Relaxed crystal structures

LiAlS2 (R32), relaxed in r2SCAN:
{"group": "R32", "cell": {"a": 9.691, "c": 10.913}, "sites": [["Li", "9d", 0.2491, 0, 0], ["Al", "9e", 0.7666, 0, 0.5], ["S", "9d", 0.7269, 0, 0], ["S", "9e", 0.2293, 0, 0.5]]}

LiBe2AlS4 (Pmn21), relaxed in r2SCAN:
{"group": "Pmn2_1", "cell": {"a": 7.225, "b": 6.293, "c": 5.926}, "sites": [["Be", "4b", 0.2504, 0.3398, 0], ["Li", "2a", 0, 0.8346, 0.9996], ["Al", "2a", 0.5, 0.8234, -0.0006], ["S", "4b", 0.2443, 0.3525, 0.3587], ["S", "2a", 0, 0.8288, 0.4008], ["S", "2a", 0.5, 0.8044, 0.3814]]}

BaAl2S4 (Cccm), relaxed in r2SCAN:
{"group": "Cccm", "cell": {"a": 5.929, "b": 11.017, "c": 11.065}, "sites": [["Ba", "4a", 0, 0, 0.25], ["Al", "8l", 0.0007, 0.2583, 0], ["S", "8k", 0.25, 0.25, 0.1546], ["S", "8l", 0.7628, 0.0954, 0]]}

LiAlSiS4 (Pc), relaxed in r2SCAN:
{"group": "Pn", "cell": {"a": 6.027, "b": 6.187, "c": 7.971, "beta": 90.1}, "sites": [["Li", "2a", 0, 0.8198, 0.6225], ["Al", "2a", 0.007, 0.814, 0.1293], ["Si", "2a", 0.5055, 0.6807, 0.8779], ["S", "2a", 0.3833, 0.8027, 0.1092], ["S", "2a", 0.8595, 0.6899, 0.8881], ["S", "2a", 0.4032, 0.8342, 0.6512], ["S", "2a", 0.8853, 0.6431, 0.3617]]}

Li2Al2SeS3 (Pc), relaxed in r2SCAN:
{"group": "Pn", "cell": {"a": 6.261, "b": 6.648, "c": 7.96, "beta": 89.91}, "sites": [["Li", "2a", 0, 0.8397, 0.6225], ["Li", "2a", 0.5281, 0.6576, 0.3684], ["Al", "2a", 0.0285, 0.8129, 0.1259], ["Al", "2a", 0.529, 0.6713, 0.8789], ["S", "2a", 0.3902, 0.8075, 0.114], ["S", "2a", 0.8905, 0.6823, 0.8882], ["Se", "2a", 0.4108, 0.8455, 0.6341], ["S", "2a", 0.9171, 0.6518, 0.3605]]}

Li5AlS4 (Pmmn), relaxed in r2SCAN:
{"group": "Pmmn", "origin": 2, "cell": {"a": 7.931, "b": 7.788, "c": 5.795}, "sites": [["Al", "2a", 0.25, 0.25, 0.2693], ["Li", "2b", 0.25, 0.75, 0.2989], ["Li", "8g", 0.9598, 0.9907, 0.2468], ["S", "4e", 0.25, 0.0064, 0.0596], ["S", "4f", 0.0121, 0.25, 0.4817]]}
